Relaxed point defects in Ti2GeSi3 (C2)

Each is one defect in a periodic cell, named by the atoms that it adds and removes. Nearby atoms may have rearranged, and its site needn't be the most stable one. Unless it was free, the lattice is the bulk crystal's, which may come from another functional.

One Ti vacancy (Ge8Si24Ti15), relaxed in r2SCAN:
47
Lattice="-9.6829 0 0.0055 -2.423 8.3355 4.2917 2.423 8.3355 -4.2917" pbc="T T T"
Ti -7.259 8.373 -4.262
Si -6.018 7.61 -2.154
Ti -6.046 10.383 -2.153
Si -6.072 4.931 -2.145
Si -1.188 4.931 -2.141
Ti -3.63 6.25 -2.143
Ti 1.211 6.254 -2.146
Si -1.242 7.61 -2.132
Si -3.63 9.039 -2.143
Si 1.211 9.091 -2.146
Ti -1.214 10.383 -2.133
Si -3.63 11.814 -2.143
Si 1.211 11.857 -2.146
Si -9.61 13.92 -0.057
Ge -7.36 15.241 -0.108
Si -7.252 1.328 0.002
Si -2.418 1.355 0
Ge -9.674 2.82 0.012
Ge -4.839 2.793 0.009
Ti -2.419 4.139 -0.026
Ti -7.277 4.194 0.022
Si -4.826 5.53 0.001
Ge -7.266 6.961 -0.005
Ti -4.819 8.321 0.019
Ti -0.001 8.373 -0.024
Si -7.265 9.691 0.006
Si -2.431 9.663 0.003
Ge -4.844 11.129 -0.004
Ge -0.009 11.156 -0.006
Ti -7.264 12.475 0.031
Ti -2.406 12.53 -0.016
Si -4.857 13.865 0.005
Ge -2.417 15.297 0.01
Si -0.073 5.584 0.063
Ge -2.323 6.905 0.113
Si -3.632 4.881 2.13
Ti -6.053 6.245 2.149
Si -8.468 7.673 2.123
Si -6.053 9.051 2.149
Si -1.211 9.138 2.146
Ti -8.474 10.443 2.145
Si -6.053 11.819 2.149
Si -1.211 11.819 2.146
Si -8.474 4.881 2.167
Si -3.638 7.673 2.174
Ti -3.632 10.443 2.152
Ti -7.287 8.321 4.279

One Ge vacancy (Ge7Si24Ti16), relaxed in r2SCAN:
47
Lattice="-9.6829 0 0.0055 -2.423 8.3355 4.2917 2.423 8.3355 -4.2917" pbc="T T T"
Si -1.197 7.647 -2.156
Si -8.444 9.119 -2.154
Si -3.661 9.066 -2.163
Ti -6.079 10.44 -2.155
Si -8.427 11.78 -2.188
Si -6.061 4.885 -2.145
Si -1.186 4.87 -2.12
Ti -3.626 6.237 -2.139
Ti 1.207 6.245 -2.143
Si -6.063 7.643 -2.135
Ti -1.207 10.407 -2.146
Si -3.624 11.811 -2.142
Ti -4.841 0.02 0.003
Si -7.382 1.444 -0.032
Si -2.301 1.444 0.038
Ge -4.841 2.779 0.003
Ti -7.234 4.175 0.006
Ti -2.449 4.175 -0.001
Si 0 5.327 0
Si -4.841 5.537 0.003
Ge -7.289 6.955 0.014
Ge -2.394 6.955 -0.008
Ti -4.841 8.332 0.003
Ti 0 8.348 0
Si -7.255 9.697 0.017
Si -2.428 9.697 -0.011
Ge -4.841 11.129 0.003
Ge 0 11.176 0
Ti -7.262 12.515 0.007
Ti -2.421 12.515 -0.002
Si -4.841 13.868 0.003
Si 0 13.851 0
Ge -7.267 15.304 0.009
Ge -2.416 15.304 -0.003
Ti 0 16.648 0
Si -8.497 4.87 2.126
Ti -10.89 6.245 2.149
Ti -6.057 6.237 2.144
Si -3.62 7.643 2.14
Si -6.059 11.811 2.148
Si -3.622 4.885 2.151
Si -8.486 7.647 2.162
Si -6.022 9.066 2.169
Si -1.239 9.119 2.159
Ti -8.476 10.407 2.151
Ti -3.604 10.44 2.16
Si -1.256 11.78 2.194

One Si vacancy (Ge8Si23Ti16), relaxed in r2SCAN:
47
Lattice="-9.6829 0 0.0055 -2.423 8.3355 4.2917 2.423 8.3355 -4.2917" pbc="T T T"
Si -1.206 4.915 -2.167
Ti 1.194 6.232 -2.164
Ti -6.052 10.42 -2.153
Si -8.446 11.855 -2.162
Si -6.05 4.906 -2.134
Ti -3.63 6.254 -2.135
Si -6.095 7.644 -2.115
Si -1.171 7.611 -2.136
Si -8.464 9.094 -2.139
Si -3.636 9.058 -2.139
Ti -1.206 10.419 -2.143
Si -3.629 11.813 -2.141
Ti 0 0.035 0
Si -7.276 1.37 0.002
Si -2.407 1.37 0.003
Ge -4.841 2.78 0.003
Ge 0 2.946 0
Ti -7.231 4.161 0.016
Ti -2.452 4.161 -0.011
Si -4.841 5.545 0.003
Ge -7.403 6.88 0.031
Ge -2.28 6.88 -0.026
Ti -4.841 8.311 0.003
Ti 0 8.404 0
Si -7.261 9.686 0
Si -2.422 9.686 0.006
Ge -4.841 11.111 0.003
Ge 0 11.16 0
Ti -7.268 12.499 0.018
Ti -2.415 12.499 -0.012
Si -4.841 13.84 0.003
Si 0 13.848 0
Ge -7.279 15.302 0.031
Ge -2.404 15.302 -0.026
Ti -4.841 16.661 0.003
Si -3.633 4.906 2.14
Ti -6.053 6.254 2.14
Si -8.512 7.611 2.141
Si -3.588 7.644 2.12
Si -6.047 9.058 2.144
Si -1.219 9.094 2.144
Ti -8.477 10.419 2.149
Si -6.054 11.813 2.146
Si -8.477 4.915 2.173
Ti -10.877 6.232 2.169
Ti -3.631 10.42 2.158
Si -1.237 11.855 2.168
